Relaxed point defects in Ti9C6Pb2 (P-31m)

Each is one defect in a periodic cell, named by the atoms that it adds and removes. Nearby atoms may have rearranged, and its site needn't be the most stable one. Unless it was free, the lattice is the bulk crystal's, which may come from another functional.

One interstitial He atom (C6HePb2Ti9), relaxed in r2SCAN with the lattice free:
18
Lattice="2.691 4.6604 0.5114 2.7103 -4.672 -0.2557 -0.4528 -0.7843 -9.705" pbc="T T T"
Ti 2.281 -2.312 -9.636
Ti -0.437 -0.759 -9.627
Ti 2.261 0.807 -9.38
C 3.101 -0.866 -8.162
C 0.407 0.702 -8.161
C 3.103 2.239 -7.906
Ti 1.277 -0.944 -7.244
Ti 3.948 0.621 -6.989
Ti 1.244 2.152 -6.988
Pb 2.044 -2.707 -4.893
Pb 2.037 0.404 -4.637
He 1.982 3.431 -3.684
Ti 1.087 -1.335 -2.313
Ti 3.703 0.261 -2.057
Ti 1.002 1.733 -2.068
C 1.888 -2.979 -1.35
C 1.879 0.133 -1.095
C 1.88 3.253 -0.931
